Relaxed structures from a DFT study of interstitial Rh at the 1/2⟨110⟩ 60° dislocation in Rh (Fm-3m)

They can include metastable forms and reference structures, such as a clean host or a free molecule. Learned potentials proposed many of the starting structures, and made any amorphous part.

The defect in the dipole's cell (Rh631), relaxed in PBEsol with the first 417 atoms held:
631
Lattice="40.6923 0 -0.6684 1.2043 26.2167 0.6924 0 0 8.0214" pbc="T T T"
Rh 39.639 9.877 -0.299
Rh 22.783 5.244 -0.15
Rh 38.204 7.618 -0.202
Rh 35.098 9.699 -0.171
Rh 36.579 11.949 -0.233
Rh 33.828 0.95 -0.06
Rh 35.337 3.162 -0.056
Rh 27.461 5.187 -0.125
Rh 32.133 5.243 -0.098
Rh 36.815 5.379 -0.078
Rh 24.398 7.395 -0.107
Rh 29.011 7.377 -0.102
Rh 19.806 7.525 -0.113
Rh 33.62 7.463 -0.122
Rh 25.966 9.565 -0.075
Rh 30.534 9.587 -0.102
Rh 21.406 9.667 -0.066
Rh 38.6 1.124 0.007
Rh 40.088 3.338 0.003
Rh 2.021 7.829 0.24
Rh 0.868 5.543 0.703
Rh 36.815 22.917 0.705
Rh 38.303 25.131 0.701
Rh 2.701 1.299 0.774
Rh 40.088 20.876 0.786
Rh 41.566 23.092 0.764
Rh 7.524 1.367 0.937
Rh 4.237 3.482 0.891
Rh 40.325 14.306 0.942
Rh 38.699 18.637 0.91
Rh 12.33 1.321 1.006
Rh 9.119 3.534 1.036
Rh 40.47 7.722 1.049
Rh 38.845 12.043 1.031
Rh 37.264 16.377 1.008
Rh 18.78 3.206 1.115
Rh 13.991 3.427 1.091
Rh 5.761 5.64 1.101
Rh 37.373 9.78 1.11
Rh 35.793 14.118 1.095
Rh 25.124 5.201 1.198
Rh 29.797 5.202 1.227
Rh 20.435 5.313 1.179
Rh 34.471 5.305 1.249
Rh 15.682 5.508 1.171
Rh 10.679 5.668 1.161
Rh 22.096 7.448 1.227
Rh 26.704 7.371 1.234
Rh 31.317 7.41 1.23
Rh 35.918 7.533 1.186
Rh 17.535 7.624 1.223
Rh 13.092 7.872 1.235
Rh 32.817 9.634 1.207
Rh 34.31 11.87 1.167
Rh 36.211 1.033 1.312
Rh 32.972 3.09 1.255
Rh 37.709 3.246 1.306
Rh 39.172 5.462 1.281
Rh 8.712 7.89 1.279
Rh 23.683 9.601 1.267
Rh 28.251 9.561 1.252
Rh 19.139 9.757 1.275
Rh 14.644 9.988 1.295
Rh 10.167 10.113 1.344
Rh 16.198 12.118 1.341
Rh 4.257 7.856 1.431
Rh 5.706 10.07 1.444
Rh 7.198 12.293 1.428
Rh 11.697 12.292 1.371
Rh 13.247 14.443 1.402
Rh 8.709 14.504 1.432
Rh 14.805 16.59 1.442
Rh 2.382 25.305 1.436
Rh 2.685 12.212 1.54
Rh 4.172 14.444 1.496
Rh 1.112 16.556 1.548
Rh 5.676 16.668 1.478
Rh 10.244 16.691 1.451
Rh 2.59 18.792 1.498
Rh 7.199 18.879 1.478
Rh 11.812 18.861 1.483
Rh 4.077 21.012 1.474
Rh 13.427 21.012 1.526
Rh 8.749 21.069 1.501
Rh 5.6 23.218 1.488
Rh 7.151 25.407 1.544
Rh 1.209 9.975 1.613
Rh 15.054 23.141 1.586
Rh 10.326 23.24 1.551
Rh 11.919 25.398 1.622
Rh 0.304 1.219 2.051
Rh 1.797 3.434 2.077
Rh 37.731 20.793 2.1
Rh 39.194 23.009 2.075
Rh 40.692 25.222 2.07
Rh 5.11 1.342 2.204
Rh 40.986 18.722 2.196
Rh 9.931 1.367 2.315
Rh 6.673 3.512 2.323
Rh 3.327 5.594 2.303
Rh 41.111 12.137 2.288
Rh 39.531 16.474 2.272
Rh 14.732 1.227 2.363
Rh 16.392 3.313 2.441
Rh 11.568 3.517 2.406
Rh 39.639 9.877 2.374
Rh 36.579 11.949 2.441
Rh 38.059 14.212 2.351
Rh 22.783 5.244 2.524
Rh 27.461 5.187 2.549
Rh 18.073 5.403 2.511
Rh 13.223 5.612 2.504
Rh 8.193 5.663 2.482
Rh 38.204 7.618 2.472
Rh 35.098 9.699 2.502
Rh 33.828 0.95 2.613
Rh 35.337 3.162 2.617
Rh 32.133 5.243 2.576
Rh 36.815 5.379 2.596
Rh 24.398 7.395 2.567
Rh 29.011 7.377 2.572
Rh 19.806 7.525 2.561
Rh 33.62 7.463 2.552
Rh 15.296 7.746 2.563
Rh 10.905 7.923 2.589
Rh 25.966 9.565 2.599
Rh 30.534 9.587 2.572
Rh 21.406 9.667 2.608
Rh 16.886 9.868 2.619
Rh 38.6 1.124 2.681
Rh 40.088 3.338 2.677
Rh 6.492 7.859 2.666
Rh 7.936 10.096 2.723
Rh 12.404 10.082 2.652
Rh 18.446 12.002 2.666
Rh 13.949 12.223 2.691
Rh 9.446 12.31 2.731
Rh 15.511 14.36 2.73
Rh 4.946 12.263 2.812
Rh 6.442 14.485 2.795
Rh 10.978 14.492 2.751
Rh 3.393 16.621 2.843
Rh 7.96 16.694 2.798
Rh 12.528 16.655 2.783
Rh 4.893 18.845 2.82
Rh 14.114 18.809 2.823
Rh 9.506 18.885 2.816
Rh 1.739 20.95 2.801
Rh 6.413 21.054 2.822
Rh 3.238 23.165 2.794
Rh 4.764 25.371 2.82
Rh 2.021 7.829 2.913
Rh 3.464 10.04 2.855
Rh 1.901 14.385 2.884
Rh 11.086 21.055 2.852
Rh 7.963 23.243 2.859
Rh 12.687 23.206 2.908
Rh 9.538 25.418 2.928
Rh 14.3 25.339 2.979
Rh 2.701 1.299 3.447
Rh 0.868 5.543 3.376
Rh 36.815 22.917 3.379
Rh 41.566 23.092 3.438
Rh 38.303 25.131 3.375
Rh 40.088 20.876 3.459
Rh 7.524 1.367 3.611
Rh 4.237 3.482 3.565
Rh 40.325 14.306 3.616
Rh 38.699 18.637 3.584
Rh 12.33 1.321 3.679
Rh 9.119 3.534 3.71
Rh 40.47 7.722 3.722
Rh 38.845 12.043 3.705
Rh 37.264 16.377 3.682
Rh 18.78 3.206 3.788
Rh 13.991 3.427 3.765
Rh 15.682 5.508 3.845
Rh 5.761 5.64 3.775
Rh 10.679 5.668 3.835
Rh 37.373 9.78 3.784
Rh 34.31 11.87 3.84
Rh 35.793 14.118 3.769
Rh 32.972 3.09 3.929
Rh 25.124 5.201 3.871
Rh 29.797 5.202 3.901
Rh 20.435 5.313 3.852
Rh 34.471 5.305 3.923
Rh 22.096 7.448 3.901
Rh 26.704 7.371 3.908
Rh 31.317 7.41 3.904
Rh 35.918 7.533 3.86
Rh 17.535 7.624 3.897
Rh 13.092 7.872 3.909
Rh 23.683 9.601 3.941
Rh 28.251 9.561 3.926
Rh 32.817 9.634 3.881
Rh 19.139 9.757 3.949
Rh 36.211 1.033 3.985
Rh 37.709 3.246 3.98
Rh 39.172 5.462 3.955
Rh 8.712 7.89 3.953
Rh 14.644 9.988 3.969
Rh 10.167 10.113 4.018
Rh 16.198 12.118 4.015
Rh 11.697 12.292 4.044
Rh 4.257 7.856 4.105
Rh 5.706 10.07 4.117
Rh 7.198 12.293 4.102
Rh 13.247 14.443 4.076
Rh 8.709 14.504 4.106
Rh 14.805 16.59 4.116
Rh 10.244 16.691 4.125
Rh 4.077 21.012 4.148
Rh 2.382 25.305 4.11
Rh 2.685 12.212 4.213
Rh 4.172 14.444 4.17
Rh 1.112 16.556 4.222
Rh 5.676 16.668 4.152
Rh 2.59 18.792 4.172
Rh 7.199 18.879 4.152
Rh 11.812 18.861 4.156
Rh 13.427 21.012 4.2
Rh 8.749 21.069 4.175
Rh 5.6 23.218 4.161
Rh 10.326 23.24 4.225
Rh 7.151 25.407 4.217
Rh 1.209 9.975 4.286
Rh 15.054 23.141 4.26
Rh 11.919 25.398 4.295
Rh 0.304 1.219 4.725
Rh 39.194 23.009 4.749
Rh 40.692 25.222 4.744
Rh 1.797 3.434 4.751
Rh 37.731 20.793 4.774
Rh 5.11 1.342 4.877
Rh 39.531 16.474 4.946
Rh 40.986 18.722 4.87
Rh 14.732 1.227 5.036
Rh 9.931 1.367 4.989
Rh 6.672 3.512 4.996
Rh 3.327 5.594 4.977
Rh 39.639 9.877 5.048
Rh 41.111 12.137 4.962
Rh 38.059 14.212 5.025
Rh 16.392 3.313 5.115
Rh 11.568 3.517 5.079
Rh 38.204 7.618 5.146
Rh 36.579 11.949 5.114
Rh 22.783 5.244 5.198
Rh 27.461 5.187 5.223
Rh 32.133 5.243 5.25
Rh 18.073 5.403 5.184
Rh 13.223 5.612 5.177
Rh 8.193 5.663 5.156
Rh 24.398 7.395 5.241
Rh 29.011 7.377 5.246
Rh 19.806 7.525 5.234
Rh 33.62 7.463 5.226
Rh 15.296 7.746 5.237
Rh 30.534 9.587 5.246
Rh 35.098 9.699 5.176
Rh 33.828 0.95 5.287
Rh 35.337 3.162 5.291
Rh 40.088 3.338 5.35
Rh 36.815 5.379 5.27
Rh 6.492 7.859 5.34
Rh 10.905 7.923 5.263
Rh 25.966 9.565 5.272
Rh 21.406 9.667 5.282
Rh 16.886 9.868 5.293
Rh 12.404 10.082 5.325
Rh 18.446 12.002 5.34
Rh 38.6 1.124 5.354
Rh 7.936 10.096 5.397
Rh 13.949 12.223 5.365
Rh 9.446 12.31 5.404
Rh 15.511 14.36 5.403
Rh 10.978 14.492 5.425
Rh 3.464 10.04 5.529
Rh 4.946 12.263 5.486
Rh 6.442 14.485 5.469
Rh 3.393 16.621 5.517
Rh 7.96 16.694 5.472
Rh 12.528 16.655 5.456
Rh 4.893 18.845 5.494
Rh 14.114 18.809 5.497
Rh 9.506 18.885 5.49
Rh 1.739 20.95 5.475
Rh 6.413 21.054 5.496
Rh 11.086 21.055 5.526
Rh 3.238 23.165 5.468
Rh 7.963 23.243 5.533
Rh 4.764 25.371 5.494
Rh 2.021 7.829 5.587
Rh 1.901 14.385 5.557
Rh 12.687 23.206 5.582
Rh 9.538 25.418 5.602
Rh 14.3 25.339 5.653
Rh 0.868 5.543 6.05
Rh 38.303 25.131 6.049
Rh 2.701 1.299 6.121
Rh 40.088 20.876 6.133
Rh 36.815 22.917 6.052
Rh 41.566 23.092 6.112
Rh 4.237 3.482 6.239
Rh 7.524 1.367 6.284
Rh 40.325 14.306 6.29
Rh 38.699 18.637 6.258
Rh 12.33 1.321 6.353
Rh 13.991 3.427 6.438
Rh 9.119 3.534 6.383
Rh 5.761 5.64 6.449
Rh 40.47 7.722 6.396
Rh 38.845 12.043 6.378
Rh 35.793 14.118 6.442
Rh 37.264 16.377 6.356
Rh 18.78 3.206 6.462
Rh 25.124 5.201 6.545
Rh 20.435 5.313 6.526
Rh 15.682 5.508 6.518
Rh 10.679 5.668 6.509
Rh 35.918 7.533 6.533
Rh 37.373 9.78 6.457
Rh 34.31 11.87 6.514
Rh 32.972 3.09 6.603
Rh 29.797 5.202 6.575
Rh 34.471 5.305 6.596
Rh 39.172 5.462 6.629
Rh 22.096 7.448 6.574
Rh 26.704 7.371 6.581
Rh 31.317 7.41 6.577
Rh 17.535 7.624 6.571
Rh 8.712 7.89 6.627
Rh 13.092 7.872 6.583
Rh 23.683 9.601 6.614
Rh 28.251 9.561 6.599
Rh 32.817 9.634 6.554
Rh 19.139 9.757 6.622
Rh 14.644 9.988 6.643
Rh 36.211 1.033 6.659
Rh 37.709 3.246 6.654
Rh 10.167 10.113 6.691
Rh 16.198 12.118 6.689
Rh 11.697 12.292 6.718
Rh 4.257 7.856 6.778
Rh 5.706 10.071 6.791
Rh 7.198 12.293 6.775
Rh 4.172 14.444 6.843
Rh 13.247 14.443 6.75
Rh 8.709 14.504 6.78
Rh 14.805 16.59 6.79
Rh 5.676 16.668 6.826
Rh 10.244 16.691 6.799
Rh 2.59 18.792 6.846
Rh 7.199 18.879 6.826
Rh 11.812 18.861 6.83
Rh 4.077 21.012 6.821
Rh 8.749 21.069 6.848
Rh 5.6 23.218 6.835
Rh 2.382 25.305 6.784
Rh 2.685 12.212 6.887
Rh 1.112 16.556 6.895
Rh 13.427 21.012 6.874
Rh 15.054 23.141 6.934
Rh 10.326 23.24 6.898
Rh 7.151 25.407 6.891
Rh 1.209 9.975 6.96
Rh 11.919 25.398 6.969
Rh 0.304 1.219 7.398
Rh 1.797 3.434 7.424
Rh 37.731 20.793 7.447
Rh 39.194 23.009 7.422
Rh 40.692 25.222 7.417
Rh 40.986 18.722 7.544
Rh 5.11 1.342 7.551
Rh 41.111 12.137 7.635
Rh 39.531 16.474 7.62
Rh 14.732 1.227 7.71
Rh 9.931 1.367 7.662
Rh 6.672 3.512 7.67
Rh 3.327 5.594 7.651
Rh 38.059 14.212 7.698
Rh 16.392 3.313 7.788
Rh 11.568 3.517 7.753
Rh 8.193 5.663 7.829
Rh 18.073 5.403 7.858
Rh 13.223 5.612 7.851
Rh 15.296 7.746 7.911
Rh 10.905 7.924 7.936
Rh 6.492 7.859 8.014
Rh 16.886 9.868 7.967
Rh 12.404 10.082 7.999
Rh 18.446 12.002 8.014
Rh 13.949 12.223 8.038
Rh 7.936 10.096 8.07
Rh 9.446 12.31 8.078
Rh 15.511 14.36 8.078
Rh 6.442 14.485 8.143
Rh 10.978 14.492 8.1
Rh 7.96 16.694 8.146
Rh 12.528 16.655 8.131
Rh 1.739 20.95 8.149
Rh 3.238 23.165 8.142
Rh 3.464 10.04 8.202
Rh 4.946 12.263 8.16
Rh 1.901 14.385 8.232
Rh 3.393 16.621 8.191
Rh 4.893 18.845 8.168
Rh 14.114 18.809 8.171
Rh 9.506 18.885 8.164
Rh 6.413 21.054 8.171
Rh 11.086 21.055 8.2
Rh 7.963 23.243 8.207
Rh 4.764 25.371 8.168
Rh 12.687 23.206 8.256
Rh 14.3 25.339 8.327
Rh 9.538 25.418 8.276
Rh 19.519 1.018 -0.274
Rh 24.295 0.837 -0.207
Rh 25.89 3.003 -0.15
Rh 21.16 3.114 -0.199
Rh 29.064 0.839 -0.117
Rh 30.609 3.041 -0.097
Rh 27.502 11.738 -0.067
Rh 32.041 11.804 -0.128
Rh 29.012 13.942 -0.073
Rh 22.96 11.813 -0.031
Rh 24.507 13.957 -0.01
Rh 23.122 18.408 0.137
Rh 22.184 22.848 0.292
Rh 27.157 22.691 0.447
Rh 23.88 24.913 0.417
Rh 30.724 20.639 0.492
Rh 28.724 24.864 0.526
Rh 24.75 20.496 0.589
Rh 32.104 22.805 0.624
Rh 33.552 24.984 0.641
Rh 35.389 20.711 0.731
Rh 17.125 1.126 1.044
Rh 21.912 0.911 1.093
Rh 34.179 18.434 1.07
Rh 26.679 0.812 1.173
Rh 23.528 3.04 1.16
Rh 28.248 3.007 1.214
Rh 29.77 11.763 1.245
Rh 31.268 13.974 1.215
Rh 32.751 16.199 1.152
Rh 31.459 0.899 1.257
Rh 25.229 11.755 1.29
Rh 20.698 11.895 1.317
Rh 26.766 13.918 1.293
Rh 22.255 14.037 1.348
Rh 28.265 16.147 1.285
Rh 29.737 18.351 1.294
Rh 17.76 14.249 1.381
Rh 23.802 16.159 1.38
Rh 19.318 16.387 1.421
Rh 25.353 18.245 1.411
Rh 20.888 18.518 1.477
Rh 16.385 18.723 1.484
Rh 18.018 20.855 1.533
Rh 22.506 20.626 1.588
Rh 28.24 20.584 1.634
Rh 19.774 22.965 1.607
Rh 21.458 25.043 1.698
Rh 16.679 25.256 1.66
Rh 24.656 22.743 1.761
Rh 26.294 24.854 1.797
Rh 29.661 22.746 1.856
Rh 31.155 24.924 1.931
Rh 33.029 20.66 1.965
Rh 34.467 22.849 2.02
Rh 35.933 25.05 2.01
Rh 36.431 18.533 2.306
Rh 19.519 1.018 2.401
Rh 35.004 16.28 2.41
Rh 24.301 0.831 2.469
Rh 25.888 3.005 2.522
Rh 21.161 3.112 2.474
Rh 32.042 11.799 2.544
Rh 33.531 14.031 2.488
Rh 31.954 18.361 2.523
Rh 29.078 0.849 2.557
Rh 30.611 3.042 2.576
Rh 27.501 11.74 2.607
Rh 22.96 11.813 2.642
Rh 29.008 13.949 2.601
Rh 30.501 16.154 2.561
Rh 24.511 13.952 2.664
Rh 20.009 14.144 2.703
Rh 26.051 16.086 2.675
Rh 21.56 16.269 2.74
Rh 27.533 18.355 2.722
Rh 17.067 16.492 2.77
Rh 23.127 18.401 2.782
Rh 18.641 18.627 2.819
Rh 25.865 20.526 2.865
Rh 20.264 20.744 2.885
Rh 15.73 20.942 2.873
Rh 17.403 23.062 2.936
Rh 22.173 22.853 2.97
Rh 19.064 25.155 3.013
Rh 30.6 20.612 3.109
Rh 27.223 22.703 3.108
Rh 23.855 24.932 3.085
Rh 28.75 24.885 3.203
Rh 32.07 22.779 3.292
Rh 33.542 24.974 3.315
Rh 35.414 20.707 3.401
Rh 17.125 1.126 3.717
Rh 34.188 18.429 3.737
Rh 26.687 0.822 3.846
Rh 21.909 0.913 3.775
Rh 23.529 3.04 3.833
Rh 32.752 16.191 3.819
Rh 31.458 0.896 3.931
Rh 28.25 3.01 3.889
Rh 29.769 11.762 3.917
Rh 31.27 13.967 3.881
Rh 25.23 11.756 3.965
Rh 20.698 11.894 3.99
Rh 26.764 13.918 3.98
Rh 22.253 14.033 4.024
Rh 28.267 16.138 3.968
Rh 23.798 16.154 4.047
Rh 25.336 18.247 4.045
Rh 29.734 18.343 3.987
Rh 17.759 14.248 4.053
Rh 19.318 16.386 4.095
Rh 20.888 18.513 4.143
Rh 16.386 18.723 4.161
Rh 22.506 20.62 4.188
Rh 18.016 20.856 4.227
Rh 28.172 20.576 4.324
Rh 19.77 22.966 4.287
Rh 16.679 25.256 4.334
Rh 24.707 22.786 4.375
Rh 21.457 25.043 4.375
Rh 29.657 22.719 4.544
Rh 26.32 24.865 4.473
Rh 33.064 20.646 4.614
Rh 31.153 24.916 4.603
Rh 34.468 22.848 4.688
Rh 35.932 25.05 4.682
Rh 36.429 18.535 4.982
Rh 24.3 0.839 5.141
Rh 19.518 1.018 5.076
Rh 21.161 3.113 5.149
Rh 35.003 16.281 5.085
Rh 29.073 0.848 5.228
Rh 25.889 3.005 5.196
Rh 32.041 11.803 5.219
Rh 33.53 14.033 5.163
Rh 30.51 16.133 5.226
Rh 31.979 18.332 5.177
Rh 24.756 20.401 5.156
Rh 30.612 3.044 5.25
Rh 27.502 11.737 5.282
Rh 22.96 11.812 5.315
Rh 29.013 13.94 5.275
Rh 24.506 13.954 5.34
Rh 20.003 14.134 5.376
Rh 26.039 16.113 5.352
Rh 21.557 16.263 5.413
Rh 17.069 16.493 5.444
Rh 23.11 18.383 5.443
Rh 27.509 18.365 5.413
Rh 18.652 18.628 5.495
Rh 15.725 20.943 5.549
Rh 20.323 20.755 5.566
Rh 22.183 22.849 5.637
Rh 17.401 23.064 5.611
Rh 27.236 22.74 5.745
Rh 19.065 25.156 5.688
Rh 30.756 20.571 5.758
Rh 23.88 24.916 5.757
Rh 28.753 24.878 5.883
Rh 32.096 22.787 5.962
Rh 33.551 24.98 5.988
Rh 35.395 20.711 6.076
Rh 21.915 0.907 6.443
Rh 17.125 1.126 6.392
Rh 34.184 18.433 6.419
Rh 26.678 0.816 6.52
Rh 23.529 3.039 6.508
Rh 32.752 16.195 6.501
Rh 31.461 0.903 6.605
Rh 28.248 3.006 6.562
Rh 25.229 11.757 6.638
Rh 29.77 11.761 6.592
Rh 26.762 13.923 6.647
Rh 31.27 13.972 6.56
Rh 28.268 16.126 6.637
Rh 29.775 18.265 6.617
Rh 20.698 11.894 6.664
Rh 22.25 14.03 6.697
Rh 17.76 14.252 6.728
Rh 23.79 16.159 6.728
Rh 25.302 18.293 6.746
Rh 19.322 16.387 6.769
Rh 20.91 18.519 6.821
Rh 16.389 18.726 6.833
Rh 22.691 20.635 6.88
Rh 26.351 20.648 6.886
Rh 18.042 20.857 6.89
Rh 28.656 20.494 7.028
Rh 24.612 22.697 7.046
Rh 19.776 22.967 6.958
Rh 21.463 25.041 7.047
Rh 16.678 25.257 7.008
Rh 26.288 24.845 7.146
Rh 29.699 22.779 7.227
Rh 33.047 20.658 7.302
Rh 31.172 24.935 7.277
Rh 34.47 22.852 7.364
Rh 35.935 25.051 7.356
Rh 36.427 18.535 7.657
Rh 33.531 14.035 7.838
Rh 35.004 16.281 7.759
Rh 30.507 16.141 7.917
Rh 31.955 18.367 7.872
Rh 26.041 16.112 8.018
Rh 20.006 14.138 8.051
Rh 21.56 16.272 8.089
Rh 17.069 16.493 8.118
Rh 27.52 18.398 8.053
Rh 18.652 18.627 8.163
Rh 20.325 20.751 8.22
Rh 15.726 20.943 8.219
Rh 17.404 23.064 8.284
Rh 19.066 25.156 8.36

The defect in the perfect supercell (Rh244), relaxed in PBEsol with the first 39 atoms held:
244
Lattice="20.8401 0 1.3369 11.5778 19.6482 1.3369 0 0 8.0214" pbc="T T T"
Rh 6.947 6.549 1.337
Rh 8.49 8.733 1.337
Rh 7.719 4.366 2.674
Rh 9.262 6.549 2.674
Rh 6.175 8.733 2.674
Rh 10.806 8.733 2.674
Rh 16.981 10.916 2.674
Rh 21.612 10.916 2.674
Rh 18.525 13.099 2.674
Rh 20.068 15.282 2.674
Rh 6.947 6.549 4.011
Rh 8.49 8.733 4.011
Rh 19.296 10.916 4.011
Rh 23.928 10.916 4.011
Rh 20.84 13.099 4.011
Rh 7.719 4.366 5.348
Rh 9.262 6.549 5.348
Rh 6.175 8.733 5.348
Rh 10.806 8.733 5.348
Rh 16.981 10.916 5.348
Rh 21.612 10.916 5.348
Rh 18.525 13.099 5.348
Rh 20.068 15.282 5.348
Rh 6.947 6.549 6.685
Rh 8.49 8.733 6.685
Rh 19.296 10.916 6.685
Rh 23.928 10.916 6.685
Rh 20.84 13.099 6.685
Rh 7.719 4.366 8.021
Rh 9.262 6.549 8.021
Rh 6.175 8.733 8.021
Rh 10.806 8.733 8.021
Rh 16.981 10.916 8.021
Rh 21.612 10.916 8.021
Rh 18.525 13.099 8.021
Rh 20.068 15.282 8.021
Rh 19.296 10.916 9.358
Rh 23.928 10.916 9.358
Rh 20.84 13.099 9.358
Rh 0.209 0.11 0.169
Rh 6.963 0 1.332
Rh 3.893 2.196 1.338
Rh 8.496 2.187 1.336
Rh 13.118 2.184 1.335
Rh 5.413 4.373 1.337
Rh 10.032 4.37 1.336
Rh 14.663 4.371 1.335
Rh 11.575 6.551 1.337
Rh 16.199 6.584 1.335
Rh 13.121 8.727 1.335
Rh 10.035 10.9 1.335
Rh 14.666 10.921 1.335
Rh 11.587 13.064 1.336
Rh 13.124 15.278 1.332
Rh 17.789 2.426 1.512
Rh 18.524 0.001 2.632
Rh 0.026 0.005 2.672
Rh 4.694 0.004 2.674
Rh 9.244 -0.001 2.67
Rh 13.787 0.005 2.706
Rh 1.577 2.199 2.674
Rh 6.194 2.187 2.674
Rh 10.8 2.189 2.669
Rh 15.422 2.194 2.681
Rh 20.097 2.223 2.683
Rh 3.102 4.376 2.674
Rh 12.344 4.369 2.673
Rh 21.632 4.394 2.679
Rh 16.939 4.468 2.706
Rh 4.636 6.553 2.675
Rh 13.886 6.556 2.67
Rh 18.525 6.587 2.676
Rh 23.164 6.561 2.673
Rh 20.073 8.745 2.674
Rh 24.699 8.733 2.674
Rh 15.429 8.756 2.67
Rh 7.715 10.905 2.674
Rh 12.358 10.893 2.67
Rh 26.237 10.906 2.675
Rh 9.262 13.062 2.676
Rh 13.901 13.094 2.669
Rh 23.147 13.09 2.675
Rh 27.778 13.079 2.676
Rh 10.845 15.183 2.702
Rh 29.305 15.222 2.677
Rh 15.442 15.279 2.671
Rh 24.683 15.266 2.675
Rh 26.193 17.419 2.679
Rh 12.365 17.454 2.679
Rh 16.987 17.461 2.668
Rh 21.596 17.46 2.674
Rh 13.997 19.644 2.702
Rh 23.123 19.645 2.675
Rh 30.839 17.231 2.845
Rh 27.572 19.533 2.849
Rh 6.965 0.001 4.015
Rh 3.895 2.197 4.008
Rh 8.498 2.187 4.011
Rh 13.096 2.195 4.012
Rh 17.748 2.209 4.012
Rh 5.413 4.374 4.012
Rh 10.032 4.37 4.011
Rh 14.646 4.389 4.013
Rh 19.3 4.404 4.011
Rh 11.575 6.55 4.011
Rh 16.189 6.615 4.011
Rh 20.844 6.566 4.01
Rh 13.121 8.729 4.011
Rh 22.386 8.738 4.011
Rh 17.75 8.751 4.011
Rh 10.037 10.898 4.011
Rh 14.666 10.92 4.011
Rh 11.598 13.034 4.011
Rh 16.212 13.098 4.011
Rh 25.464 13.088 4.011
Rh 13.141 15.26 4.01
Rh 17.755 15.279 4.011
Rh 22.374 15.275 4.01
Rh 26.996 15.255 4.016
Rh 28.53 17.425 4.024
Rh 14.691 17.454 4.01
Rh 19.289 17.462 4.011
Rh 23.892 17.451 4.014
Rh 0.214 0.115 5.174
Rh 4.663 0.004 5.347
Rh 13.79 0.005 5.32
Rh 1.594 2.23 5.343
Rh 6.19 2.188 5.348
Rh 15.423 2.195 5.343
Rh 20.097 2.224 5.335
Rh 3.104 4.383 5.347
Rh 21.631 4.394 5.343
Rh 16.941 4.467 5.32
Rh 4.64 6.559 5.347
Rh 18.525 6.587 5.346
Rh 23.164 6.561 5.348
Rh 20.072 8.744 5.348
Rh 24.701 8.735 5.347
Rh 7.715 10.904 5.348
Rh 26.242 10.911 5.348
Rh 9.262 13.062 5.346
Rh 23.151 13.096 5.347
Rh 27.783 13.083 5.349
Rh 10.847 15.181 5.317
Rh 29.328 15.245 5.348
Rh 15.442 15.28 5.349
Rh 24.685 15.273 5.348
Rh 26.21 17.45 5.348
Rh 30.879 17.44 5.347
Rh 12.365 17.455 5.341
Rh 21.593 17.461 5.348
Rh 13.999 19.644 5.316
Rh 23.092 19.644 5.348
Rh 9.245 0 5.353
Rh 18.525 0 5.391
Rh 10.8 2.188 5.353
Rh 12.345 4.37 5.351
Rh 13.886 6.555 5.353
Rh 15.429 8.756 5.352
Rh 12.358 10.893 5.352
Rh 13.9 13.093 5.351
Rh 16.986 17.46 5.353
Rh 27.761 19.644 5.35
Rh 17.789 2.419 6.513
Rh 2.361 0.014 6.684
Rh 6.952 -0.001 6.686
Rh 3.888 2.197 6.685
Rh 8.493 2.186 6.685
Rh 13.116 2.184 6.689
Rh 5.411 4.375 6.685
Rh 10.03 4.369 6.686
Rh 14.663 4.371 6.69
Rh 19.323 4.427 6.682
Rh 11.574 6.55 6.686
Rh 16.2 6.585 6.686
Rh 20.849 6.57 6.683
Rh 13.121 8.728 6.687
Rh 17.752 8.749 6.686
Rh 22.39 8.743 6.684
Rh 10.036 10.9 6.687
Rh 14.666 10.921 6.687
Rh 11.588 13.065 6.686
Rh 16.212 13.098 6.685
Rh 25.463 13.088 6.686
Rh 13.124 15.278 6.687
Rh 17.755 15.278 6.685
Rh 22.374 15.275 6.685
Rh 26.995 15.255 6.68
Rh 28.531 17.426 6.676
Rh 14.669 17.465 6.688
Rh 19.291 17.462 6.686
Rh 23.893 17.453 6.684
Rh 30.839 17.224 7.848
Rh 27.577 19.538 7.852
Rh 4.662 0.004 8.021
Rh 9.257 0.001 8.021
Rh 17.642 0.626 8.031
Rh 1.591 2.228 8.024
Rh 6.191 2.187 8.02
Rh 10.802 2.187 8.021
Rh 15.429 2.19 8.022
Rh 20.064 2.175 8.021
Rh 3.103 4.381 8.023
Rh 12.344 4.371 8.023
Rh 16.98 4.415 8.022
Rh 21.628 4.389 8.022
Rh 4.639 6.558 8.022
Rh 13.888 6.553 8.022
Rh 18.528 6.582 8.021
Rh 23.161 6.557 8.021
Rh 15.432 8.745 8.021
Rh 20.074 8.743 8.021
Rh 24.698 8.731 8.022
Rh 7.713 10.906 8.022
Rh 12.355 10.903 8.022
Rh 26.238 10.907 8.021
Rh 9.259 13.067 8.022
Rh 13.899 13.096 8.021
Rh 23.148 13.091 8.021
Rh 27.777 13.079 8.021
Rh 10.807 15.233 8.022
Rh 29.303 15.22 8.018
Rh 15.443 15.278 8.021
Rh 24.684 15.267 8.021
Rh 26.196 17.421 8.019
Rh 12.357 17.46 8.022
Rh 16.985 17.462 8.022
Rh 21.596 17.461 8.023
Rh 23.125 19.645 8.022
Rh 30.98 19.026 9.349
Rh 19.325 4.429 9.363
Rh 20.85 6.57 9.359
Rh 17.751 8.749 9.357
Rh 22.389 8.742 9.359
Rh 16.213 13.099 9.357
Rh 25.466 13.091 9.359
Rh 17.757 15.279 9.357
Rh 22.376 15.274 9.358
Rh 26.999 15.259 9.358
Rh 14.671 17.464 9.354
Rh 19.294 17.462 9.358
Rh 23.898 17.452 9.359
Rh 28.562 17.474 9.36
Rh 25.426 19.635 9.359
